Relaxed surfaces of Ti3Si (P42/n)

Miller indices refer to the conventional cell with roughly a = 10.1 Å, c = 5.0 Å. A slab's termination, or an adsorbate's site, needn't be the most stable one. Unless it was free, the lattice is the bulk crystal's, which may come from another functional.

A (201) slab (24 Si and 72 Ti atoms), relaxed in PBEsol:
96
Lattice="10.0498 0 0 0 14.2039 0 0 0 25.518" pbc="T T F"
Ti 8.994 10.965 7.556
Ti 3.175 9.182 7.659
Ti 6.076 10.618 7.871
Ti 0.409 8.481 8.091
Ti 3.558 12.041 8.092
Ti 9.547 1.159 8.245
Ti 7.282 13.191 8.194
Ti 2.362 6.572 8.452
Ti 5.639 7.73 8.558
Si 7.926 8.982 8.631
Si 4.621 5.437 8.72
Ti 4.529 0.302 8.919
Si 2.779 2.176 8.901
Si 9.688 12.888 8.971
Si 7.048 1.337 9.149
Ti 8.217 3.683 9.149
Si 0.445 4.974 9.177
Ti 1.457 10.996 9.233
Ti 5.147 3.03 9.57
Ti 1.648 0.014 9.689
Ti 8.695 6.779 9.709
Si 5.471 12.242 9.712
Si 2.112 8.67 9.883
Ti 4.364 9.971 9.893
Ti 7.838 11.31 10.032
Ti 0.572 2.524 10.221
Ti 2.769 4.456 10.247
Ti 6.445 5.513 10.579
Ti 9.661 9.206 10.602
Ti 4.017 7.132 10.701
Ti 8.902 0.335 10.777
Ti 6.688 8.538 10.94
Ti 3.31 12.658 10.98
Ti 1.075 6.73 11.111
Ti 6.114 14.143 11.228
Ti 3.595 1.476 11.299
Ti 0.348 12.085 11.433
Ti 7.205 2.668 11.524
Ti 9.287 4.65 11.461
Ti 2.233 10.029 12
Ti 5.715 11.26 12.123
Si 7.95 12.571 12.245
Ti 4.678 3.948 12.295
Si 4.595 9.013 12.371
Si 9.56 2.207 12.538
Ti 8.391 7.099 12.531
Ti 1.393 0.407 12.553
Si 2.938 5.753 12.576
Si 7.112 4.87 12.942
Ti 1.659 3.524 12.987
Si 0.49 8.415 12.98
Ti 8.657 10.216 12.965
Si 5.455 1.609 13.147
Ti 5.372 6.675 13.223
Si 2.1 12.256 13.273
Ti 4.334 13.567 13.395
Ti 7.816 0.593 13.518
Ti 2.845 7.954 13.994
Ti 0.763 5.972 14.057
Ti 9.702 12.742 14.085
Ti 6.455 9.147 14.22
Ti 3.936 10.684 14.29
Ti 8.975 3.893 14.407
Ti 6.74 12.169 14.538
Ti 3.361 2.084 14.578
Ti 1.148 10.287 14.741
Ti 6.033 3.491 14.817
Ti 0.388 1.416 14.916
Ti 3.605 5.109 14.939
Ti 7.281 6.167 15.271
Ti 9.478 8.098 15.297
Ti 2.211 13.516 15.486
Ti 5.686 0.651 15.625
Si 7.938 1.952 15.635
Ti 1.355 3.844 15.809
Ti 8.402 10.609 15.829
Si 4.579 12.585 15.806
Ti 4.903 7.593 15.948
Si 9.605 5.649 16.341
Ti 8.592 13.831 16.285
Ti 1.833 6.939 16.369
Si 3.002 9.286 16.369
Si 0.361 11.939 16.547
Si 7.27 8.447 16.617
Ti 5.52 10.321 16.599
Si 5.428 5.185 16.798
Si 2.124 1.641 16.887
Ti 4.411 2.893 16.96
Ti 7.688 4.051 17.066
Ti 0.503 9.463 17.273
Ti 2.768 11.636 17.324
Ti 9.641 2.142 17.427
Ti 6.492 12.785 17.426
Ti 3.973 0.005 17.648
Ti 6.875 1.44 17.859
Ti 1.056 13.861 17.962

A (111) slab (24 Si and 72 Ti atoms), relaxed in PBEsol:
96
Lattice="11.2333 0 0 2.2423 11.0072 0 0 0 26.3318" pbc="T T F"
Ti 0.633 0.903 7.466
Ti 9.416 2.976 7.765
Si 9.86 6.347 7.778
Ti 7.653 7.751 7.782
Ti 7.475 10.495 7.756
Ti 9.9 9.078 7.967
Si 3.019 0.877 8.082
Ti 2.312 4.861 8.057
Si 2.613 9.33 8.108
Ti 4.532 2.88 8.191
Ti 5.52 5.547 8.338
Si 7.001 3.472 8.438
Ti 12.257 7.187 8.36
Ti 5.329 9.376 8.486
Ti 9.717 0.017 8.607
Ti 6.947 0.981 9.093
Ti 10.882 4.61 9.385
Ti 3.631 7.318 9.537
Si 10.96 2.013 9.56
Ti 8.082 5.544 9.562
Ti 2.194 2.754 9.732
Si 6.246 7.413 9.895
Ti 3.481 10.98 9.942
Si 3.865 4.685 9.968
Ti 10.197 7.371 10.165
Ti 7.958 9.344 10.187
Ti 4.297 0.676 10.26
Si 10.387 9.988 10.312
Ti 8.736 2.864 10.389
Ti 12.691 8.827 10.518
Ti 5.8 3.18 10.723
Ti 1.613 5.708 10.706
Ti 9.923 0.486 11.481
Ti 5.154 9.001 11.572
Ti 5.281 5.899 11.694
Ti 7.023 0.822 11.781
Ti 11.51 3.027 11.877
Si 7.556 4.671 11.912
Ti 10.01 5.332 12.133
Ti 7.747 7.323 12.063
Ti 2.309 0.94 12.308
Ti 3.3 3.723 12.33
Si 11.698 7.3 12.342
Si 2.881 10.036 12.307
Ti 3.101 7.442 12.549
Si 4.791 1.649 12.625
Ti 9.882 9.1 12.646
Ti 7.056 10.129 13.087
Ti 8.684 2.728 13.245
Si 8.706 0.2 13.706
Ti 5.858 3.757 13.686
Ti 1.406 5.415 13.783
Ti 11.189 0.91 14.024
Si 1.626 2.821 14.025
Si 4.042 5.557 13.99
Ti 12.439 9.134 14.001
Ti 5.73 7.525 14.198
Ti 7.993 5.534 14.269
Si 8.184 8.186 14.419
Ti 4.23 9.829 14.455
Ti 6.474 1.027 14.55
Ti 10.459 6.957 14.638
Ti 10.586 3.856 14.76
Ti 3.575 1.363 14.851
Ti 2.894 7.149 15.626
Ti 9.94 9.676 15.609
Ti 3.049 4.03 15.814
Ti 7.004 9.993 15.943
Si 5.353 2.869 16.02
Ti 9.2 1.174 16.072
Ti 7.781 3.513 16.145
Ti 5.543 5.486 16.167
Ti 1.025 1.877 16.39
Si 9.494 5.444 16.437
Si 11.875 8.172 16.364
Ti 2.312 10.103 16.6
Ti 12.109 5.539 16.795
Ti 7.658 7.312 16.77
Si 4.78 10.843 16.772
Ti 4.857 8.246 16.947
Ti 6.55 0.869 17.239
Ti 3.78 1.832 17.725
Ti 10.411 3.48 17.846
Si 8.739 9.385 17.894
Ti 3.482 5.67 17.971
Ti 10.219 7.309 17.993
Ti 11.208 9.977 18.14
Si 1.893 3.526 18.224
Si 10.479 0.973 18.25
Ti 2.194 7.996 18.274
Ti 5.84 3.778 18.365
Ti 8.087 5.106 18.55
Ti 8.264 2.361 18.576
Si 5.88 6.509 18.554
Ti 6.323 9.88 18.567
Ti 1.631 0.946 18.866

A (310) slab (32 Si and 96 Ti atoms), relaxed in PBEsol:
128
Lattice="5.0188 0 0 0 31.7803 0 0 0 27.7132" pbc="T T F"
Ti 4.992 14.277 7.57
Ti 0.027 30.167 7.57
Si 2.439 14.423 7.904
Si 2.58 30.313 7.904
Ti 3.789 0.761 8.286
Ti 4.129 10.618 8.295
Ti 1.23 16.651 8.286
Ti 0.89 26.508 8.295
Ti 1.356 12.144 8.616
Ti 3.663 28.034 8.616
Si 0.133 6.923 8.697
Si 4.886 22.813 8.697
Ti 2.589 6.293 8.945
Ti 2.429 22.184 8.945
Ti 1.381 9.137 8.965
Ti 3.638 25.027 8.965
Si 0.245 2.667 9.149
Si 4.774 18.557 9.149
Ti 1.201 0.263 9.399
Ti 2.752 3.252 9.426
Ti 3.817 16.153 9.399
Ti 2.267 19.142 9.426
Ti 3.826 13.12 9.647
Ti 1.192 29.01 9.647
Ti 3.798 8.451 10.234
Ti 1.129 14.532 10.195
Ti 1.221 24.342 10.234
Ti 3.89 30.422 10.195
Ti 4.938 4.964 10.343
Si 2.731 10.841 10.31
Ti 0.081 20.854 10.343
Si 2.288 26.731 10.31
Ti 0.199 10.899 10.876
Ti 4.82 26.789 10.876
Ti 4.017 1.236 11.07
Si 2.387 5.067 11.127
Ti 1.001 17.126 11.07
Si 2.632 20.957 11.127
Ti 1.262 7.429 11.191
Ti 3.756 23.319 11.191
Ti 1.273 2.717 11.646
Ti 3.746 18.608 11.646
Ti 3.593 15.42 11.944
Ti 1.425 31.311 11.944
Si 4.851 13.188 12.05
Si 0.168 29.078 12.05
Ti 2.376 12.539 12.169
Ti 2.643 28.429 12.169
Ti 2.374 9.652 12.548
Ti 2.645 25.543 12.548
Ti 3.623 6.789 12.599
Si 4.857 9.019 12.599
Ti 1.395 22.679 12.599
Si 0.162 24.909 12.599
Ti 3.808 3.726 12.712
Ti 1.211 19.616 12.712
Si 2.718 1.366 13.262
Ti 1.248 14.85 13.324
Si 2.301 17.256 13.262
Ti 3.771 30.741 13.324
Ti 1.168 5.09 13.385
Ti 3.851 20.98 13.385
Ti 0.18 11.301 13.805
Ti 4.839 27.192 13.805
Ti 0.18 1.411 13.908
Ti 4.839 17.301 13.908
Ti 1.168 7.622 14.328
Ti 3.851 23.512 14.328
Ti 3.771 13.752 14.389
Ti 1.248 29.642 14.389
Si 2.718 11.346 14.451
Si 2.301 27.236 14.451
Ti 3.808 8.986 15.001
Ti 1.211 24.876 15.001
Si 4.857 3.694 15.114
Ti 3.623 5.923 15.114
Si 0.162 19.584 15.114
Ti 1.395 21.813 15.114
Ti 2.374 3.06 15.166
Ti 2.645 18.95 15.166
Ti 2.376 0.173 15.544
Ti 2.643 16.063 15.544
Si 0.168 15.414 15.663
Si 4.851 31.304 15.663
Ti 1.425 13.182 15.769
Ti 3.593 29.072 15.769
Ti 1.273 9.995 16.067
Ti 3.746 25.885 16.067
Ti 1.262 5.283 16.522
Ti 3.756 21.173 16.522
Si 2.387 7.645 16.586
Ti 4.017 11.476 16.643
Si 2.632 23.536 16.586
Ti 1.001 27.366 16.643
Ti 0.199 1.813 16.837
Ti 4.82 17.704 16.837
Si 2.731 1.871 17.403
Ti 4.938 7.748 17.37
Si 2.288 17.761 17.403
Ti 0.081 23.639 17.37
Ti 3.798 4.261 17.479
Ti 3.89 14.07 17.518
Ti 1.221 20.151 17.479
Ti 1.129 29.96 17.518
Ti 1.192 15.482 18.066
Ti 3.826 31.372 18.066
Ti 2.752 9.461 18.287
Ti 1.201 12.449 18.314
Ti 2.267 25.351 18.287
Ti 3.817 28.339 18.314
Si 0.245 10.045 18.564
Si 4.774 25.935 18.564
Ti 1.381 3.575 18.748
Ti 3.638 19.465 18.748
Ti 2.589 6.419 18.769
Ti 2.429 22.309 18.769
Si 0.133 5.789 19.016
Si 4.886 21.679 19.016
Ti 1.356 0.568 19.097
Ti 3.663 16.458 19.097
Ti 4.129 2.094 19.418
Ti 3.789 11.952 19.427
Ti 0.89 17.984 19.418
Ti 1.23 27.842 19.427
Si 2.58 14.179 19.809
Si 2.439 30.07 19.809
Ti 0.027 14.325 20.143
Ti 4.992 30.216 20.143

A (231) slab (40 Si and 120 Ti atoms), relaxed in PBEsol:
160
Lattice="14.2039 0 0 -3.5639 14.6453 0 0 0 26.1568" pbc="T T F"
Si 0.098 2.656 7.499
Ti -1.114 4.894 7.512
Si 3.142 8.458 7.483
Si 10.829 12.319 7.51
Si 3.29 13.349 7.465
Ti -1.657 10.426 7.608
Ti 9.383 2.589 7.756
Ti 7.555 9.914 7.763
Ti 7.199 14.548 8.004
Ti 5.29 0.73 8.076
Ti 4.717 6.451 8.085
Ti 5.448 12.198 8.137
Ti 2.817 10.859 8.151
Ti 2.279 1.588 8.313
Ti 4.546 3.457 8.259
Ti 9.462 7.498 8.265
Ti 14.072 0.152 8.362
Ti 7.538 4.988 8.361
Ti 0.567 8.879 8.416
Ti 1.845 4.336 8.531
Ti -1.14 13.392 8.479
Si 6.927 2.557 8.706
Ti 11.973 2.607 8.692
Si 6.935 7.521 8.705
Ti -1.847 7.661 8.668
Ti 10.183 10.056 8.685
Ti 10.42 5.008 8.814
Ti 8.529 12.394 8.755
Si 0.376 11.357 8.88
Si 0.403 6.406 8.95
Ti 8.069 0.251 9.052
Ti 5.039 9.264 9.069
Ti 2.027 13.177 9.746
Ti 2.639 7.465 9.786
Si 10.185 1.311 9.932
Si 6.698 10.996 9.918
Si 3.731 0.28 10.017
Si 3.734 5.157 10.02
Ti 0.157 2.567 10.136
Ti 12.795 5.062 10.135
Ti 11.023 12.408 10.079
Ti 12.451 0.129 10.426
Ti 8.736 3.351 10.398
Ti 8.217 9 10.402
Ti -1.338 10.059 10.375
Ti 5.988 4.22 10.636
Ti 8.233 6.145 10.62
Ti 4.202 11.563 10.584
Ti 6.419 13.425 10.564
Ti 3.293 2.744 10.663
Ti 10.816 7.572 10.676
Ti 5.987 1.326 10.825
Ti 5.409 6.99 10.819
Ti 1.752 10.214 10.752
Ti 1.351 0.253 10.895
Ti 1.372 5.209 11.14
Ti -0.155 7.77 11.081
Ti -0.386 12.582 11.141
Si 10.461 10.092 11.242
Si 10.459 5.136 11.354
Si 3.99 9.062 11.413
Si 3.961 13.969 11.401
Ti 11.548 2.822 11.525
Ti 8.564 11.793 11.544
Ti 9.172 1.092 12.277
Si -0.443 3.853 12.268
Ti 6.171 10.115 12.253
Si 10.206 13.593 12.276
Si 7.266 2.822 12.474
Si 7.224 7.76 12.468
Ti 3.961 0.36 12.561
Ti 3.752 5.172 12.625
Ti 2.207 7.669 12.563
Ti 2.176 12.653 12.738
Ti -2.421 11.621 12.812
Ti 1.783 2.684 12.904
Ti 12.341 5.93 12.881
Ti 13.527 1.357 13.014
Ti 11.804 8.706 13.021
Ti 0.253 10.193 13.047
Ti 6.823 5.305 13.11
Ti 9.476 6.792 13.136
Ti 7.753 14.141 13.143
Ti 9.497 3.876 13.345
Ti 8.939 9.567 13.276
Ti 5.293 12.814 13.252
Ti 4.9 2.845 13.419
Ti 3.324 10.326 13.532
Ti 6.679 0.492 13.596
Ti 4.869 7.829 13.593
Si -0.148 7.738 13.689
Si -0.19 12.676 13.683
Si 11.074 1.905 13.881
Ti 0.905 5.383 13.904
Si 7.519 11.645 13.889
Ti -2.096 14.406 13.88
Ti 12.716 3.705 14.613
Ti 9.732 12.676 14.632
Si 3.086 6.436 14.743
Si 3.116 1.529 14.756
Si 10.821 10.362 14.803
Si 10.819 5.406 14.915
Ti 7.462 2.916 15.016
Ti 5.704 10.288 15.016
Ti 7.231 7.728 15.076
Ti 9.289 0.6 15.262
Ti 1.667 8.507 15.337
Ti 1.089 14.172 15.332
Ti 5.324 5.284 15.405
Ti 10.464 7.926 15.481
Ti -1.157 9.352 15.536
Ti 1.088 11.278 15.52
Ti 3.783 12.754 15.494
Ti 0.657 2.073 15.593
Ti 2.874 3.935 15.573
Ti 12.393 0.723 15.731
Ti 8.414 5.439 15.782
Ti -1.141 6.498 15.755
Ti -1.66 12.147 15.759
Ti 8.485 10.436 16.021
Ti 6.919 12.931 16.02
Si 6.909 0.573 16.139
Ti 10.257 3.09 16.078
Si 3.342 10.341 16.137
Si 0.378 4.501 16.239
Si -3.109 14.187 16.225
Ti 5.049 2.321 16.411
Ti 4.437 8.033 16.371
Ti 2.571 0.602 17.105
Ti 2.037 6.234 17.088
Si 6.673 9.092 17.206
Si 6.7 4.141 17.277
Ti 10.86 10.49 17.343
Ti 12.751 3.104 17.402
Ti 11.097 5.442 17.472
Ti 8.924 7.837 17.489
Si 0.141 7.977 17.452
Si 0.149 12.941 17.451
Ti 9.307 12.891 17.465
Ti 5.231 11.162 17.625
Ti 8.216 2.106 17.678
Ti 6.509 6.619 17.741
Ti 10.772 0.701 17.794
Ti -0.462 10.51 17.796
Ti 4.797 13.909 17.844
Ti 11.818 8 17.892
Ti 2.53 12.041 17.898
Ti 1.628 3.299 18.02
Ti 4.259 4.639 18.006
Ti 5.35 0.122 18.08
Ti 2.359 9.047 18.071
Ti -0.123 0.95 18.153
Ti -0.479 5.584 18.393
Ti -2.306 12.908 18.401
Ti 8.733 5.072 18.549
Si 10.451 3.179 18.647
Ti 8.19 10.603 18.645
Si 3.786 2.149 18.691
Si 3.934 7.039 18.674
Si 6.978 12.842 18.657

A (211) slab (32 Si and 96 Ti atoms), relaxed in PBEsol:
128
Lattice="11.2333 0 0 -4.4846 13.4774 0 0 0 28.6908" pbc="T T F"
Si 4.04 11.137 7.382
Ti -3.199 11.863 7.847
Ti 2.581 9.127 7.928
Si 10.395 2.015 8.314
Ti 6.244 10.113 8.345
Ti -0.176 11.121 8.431
Ti 2.089 6.37 8.536
Ti 5.346 12.932 8.644
Si -0.393 5.645 8.748
Si 7.431 7.862 8.671
Ti 4.784 7.636 8.823
Ti 1.3 0.734 8.883
Ti 2.306 12.274 8.922
Ti 0.175 8.093 8.991
Ti 4.349 0.403 9.081
Ti 8.045 1.434 9.065
Ti 9.14 3.912 9.619
Ti -2.314 9.768 9.604
Ti 0.786 3.537 9.662
Ti 5.713 2.976 9.767
Ti 6.698 5.673 9.825
Ti 4.186 10.324 9.902
Si 3.092 2.422 9.986
Si 1.55 10.063 9.967
Si -1.907 12.257 9.956
Ti 3.523 5.027 10.321
Ti -2.053 6.903 10.302
Ti 6.875 11.869 10.473
Si 6.283 0.633 10.698
Ti 2.729 7.956 10.723
Ti 10.464 1.337 10.85
Ti 6.421 8.94 10.876
Ti 0.821 6.039 11.05
Ti 0.352 12.045 11.117
Si 5.005 6.848 11.298
Ti 4.027 12.994 11.335
Ti 2.063 0.613 11.629
Ti -0.108 9.067 11.649
Ti 7.679 2.504 11.705
Si 8.186 5.053 11.798
Ti 4.557 1.825 12.129
Ti -0.831 3.879 12.114
Si -2.57 8.656 12.083
Ti 2.078 3.496 12.247
Ti 5.644 4.435 12.179
Ti 2.524 10.601 12.245
Si 5.168 10.873 12.182
Ti -2.153 11.139 12.321
Ti 3.338 6.005 13.005
Ti 6.927 6.947 12.99
Ti 6.727 12.769 13.115
Si 0.322 1.809 13.193
Ti -1.369 6.576 13.15
Ti 4.432 8.62 13.161
Si -0.645 13.064 13.221
Ti 1.987 13.319 13.197
Si 0.841 5.398 13.516
Ti 1.369 7.959 13.597
Ti 6.991 9.879 13.707
Ti 9.103 1.377 13.757
Si 4.017 3.643 13.972
Ti 0.49 10.929 14.075
Ti 8.194 4.406 14.282
Ti 4.19 11.917 14.293
Ti 2.581 1.532 14.397
Ti -1.424 9.042 14.408
Ti 6.281 2.52 14.616
Si 2.753 9.805 14.719
Ti -2.333 12.071 14.934
Ti -0.22 3.569 14.984
Ti 5.402 5.489 15.094
Si 5.93 8.051 15.175
Ti 4.783 0.129 15.494
Si 7.416 0.384 15.469
Ti 2.339 4.829 15.53
Ti 8.14 6.872 15.541
Si 6.449 11.639 15.498
Ti 0.044 0.68 15.575
Ti -0.156 6.501 15.7
Ti 3.432 7.443 15.686
Ti 8.924 2.31 16.37
Ti 4.246 2.848 16.446
Ti 4.693 9.952 16.443
Si 1.602 2.576 16.508
Ti 1.127 9.014 16.511
Si 9.34 4.792 16.608
Ti 7.601 9.569 16.577
Ti 2.214 11.623 16.562
Si -1.416 8.395 16.892
Ti 6.879 4.381 17.042
Ti -0.909 10.944 16.986
Ti 4.707 12.835 17.062
Ti 2.744 0.454 17.356
Si 1.766 6.6 17.393
Ti 6.418 1.403 17.574
Ti 5.95 7.41 17.641
Ti 0.35 4.508 17.814
Ti -3.693 12.111 17.841
Ti 4.042 5.493 17.968
Si 0.488 12.816 17.993
Ti -0.104 1.579 18.218
Ti 8.824 6.546 18.389
Ti 3.247 8.421 18.37
Si 8.677 1.191 18.735
Si 5.221 3.385 18.723
Si 3.679 11.026 18.704
Ti 2.585 3.124 18.788
Ti 0.072 7.775 18.865
Ti 1.058 10.472 18.924
Ti 5.985 9.911 19.029
Ti 9.084 3.68 19.087
Ti -2.37 9.537 19.071
Ti -1.274 12.014 19.626
Ti 2.422 13.045 19.61
Ti 6.596 5.355 19.7
Ti 4.465 1.174 19.769
Ti 5.471 12.714 19.808
Ti 1.986 5.813 19.868
Si 7.164 7.803 19.943
Ti 1.424 0.516 20.047
Si -0.66 5.586 20.02
Ti 4.682 7.078 20.154
Ti 6.946 2.327 20.259
Ti 0.526 3.335 20.346
Si -3.624 11.433 20.377
Ti 9.97 1.585 20.844
Ti 4.189 4.321 20.763
Si 2.731 2.311 21.309

A (121) slab (32 Si and 96 Ti atoms), relaxed in PBEsol with the first 50 atoms held:
128
Lattice="11.2333 0 0 4.4846 13.4774 0 0 0 27.8283" pbc="T T F"
Ti 8.708 0.39 11.489
Ti 5.349 7.15 11.512
Si 11.711 9.022 11.487
Ti 4.704 9.983 11.512
Si 6.074 0.319 11.755
Ti 10.756 2.229 12.019
Ti 2.188 0.432 12.058
Ti 10.062 7.191 12.08
Ti 7.526 9.161 12.236
Ti 12.107 5.056 12.349
Si 7.565 6.638 12.632
Ti 8.878 11.989 12.565
Ti 13.391 10.413 12.833
Ti 15.389 12.644 12.774
Si 4.799 3.547 12.901
Si 6.413 11.412 12.9
Ti 7.055 2.315 13.027
Ti 9.054 4.546 12.968
Ti 2.333 2.97 13.235
Si 3.646 8.321 13.168
Ti 10.337 9.903 13.452
Ti 3.685 5.798 13.565
Ti 4.539 1.05 13.743
Ti 12.383 7.768 13.72
Ti 11.689 12.73 13.782
Si 0.653 1.163 14.046
Ti 9.252 1.091 14.312
Ti 6.508 4.976 14.289
Si 10.734 5.936 14.314
Ti 5.862 7.809 14.289
Ti 4.657 10.355 14.484
Ti 8.797 7.595 14.665
Ti 10.95 3.382 14.837
Si 13.953 12.014 14.835
Ti 7.591 10.141 14.86
Ti 6.946 12.975 14.86
Si 8.316 3.31 15.103
Ti 4.43 3.423 15.406
Ti 1.765 5.22 15.367
Ti 12.304 10.183 15.429
Ti 9.769 12.153 15.584
Ti 3.116 8.048 15.697
Ti 6.636 1.503 15.914
Si 9.807 9.63 15.981
Ti 1.914 2.158 16.122
Si 4.17 0.926 16.248
Si 7.041 6.539 16.249
Ti 15.633 13.405 16.181
Ti 11.296 7.538 16.316
Ti 9.298 5.306 16.375
Si 11.855 8.583 7.377
Ti 1.367 1.751 7.624
Ti 9.175 8.377 7.769
Ti 6.797 12.659 7.766
Ti 11.427 4.281 7.973
Si 10.923 13.265 8.001
Ti 4.265 1.484 8.051
Si 9.409 5.906 8.144
Ti 10.787 10.728 8.125
Ti 2.955 4.005 8.193
Ti 2.491 6.982 8.232
Si 8.176 10.636 8.287
Ti 7.928 3.971 8.692
Ti 13.278 12.73 8.656
Ti 4.45 10.947 8.751
Si 5.35 3.586 9.116
Ti 5.477 6.159 9.051
Ti 10.004 2.106 9.172
Ti 13.123 9.675 9.438
Ti 11.115 7.367 9.483
Si 4.17 8.417 9.462
Si 2.535 0.676 9.635
Ti 6.637 8.996 9.559
Ti 6.87 1.55 9.686
Ti 9.089 12.71 9.696
Si 12.68 5.352 9.839
Ti 0.108 0.005 9.957
Ti 8.162 6.912 10.132
Ti 1.374 2.854 10.179
Ti 10.176 4.695 10.341
Ti 9.419 9.635 10.326
Ti 6.654 11.582 10.324
Ti 11.499 11.64 10.701
Si 14.146 11.648 10.702
Ti 4.294 2.022 10.936
Ti 3.693 4.842 10.878
Si 8.493 2.946 10.994
Ti 13.652 7.364 11.115
Ti 6.547 4.596 11.204
Si 5.899 11.324 16.486
Ti 4.582 5.97 16.627
Ti 12.616 12.934 16.826
Ti 5.883 8.787 16.871
Ti 6.806 4.03 17.126
Ti 14.644 10.741 17.086
Ti 9.423 2.236 17.17
Si 2.896 4.158 17.387
Ti 11.509 4.083 17.706
Ti 8.717 7.977 17.672
Si 12.964 8.926 17.69
Ti 8.113 10.786 17.655
Ti 6.925 13.331 17.848
Si 0.505 1.509 18.139
Ti 10.979 10.545 18.103
Ti 4.68 2.513 18.228
Ti 13.166 6.362 18.225
Ti 9.866 13.188 18.268
Si 10.518 6.3 18.392
Ti 4.032 8.096 18.575
Ti 7.401 1.661 18.826
Ti 6.645 6.363 18.789
Ti 14.521 13.226 18.84
Ti 8.846 4.441 19.012
Ti 5.341 11.254 18.966
Ti 4.114 5.162 19.434
Si 12.067 12.564 19.392
Ti 2.101 2.925 19.492
Ti 6.738 8.95 19.518
Ti 11.426 8.234 19.607
Ti 13.632 10.559 19.554
Si 6.381 3.932 19.679
Si 9.209 9.514 19.711
Si 3.658 0.877 19.919
Ti 10.558 2.616 19.979
Ti 7.864 11.85 20.028
Ti 1.154 0.212 20.34
Ti 11.656 5.217 20.293
Ti 8.965 6.981 20.321
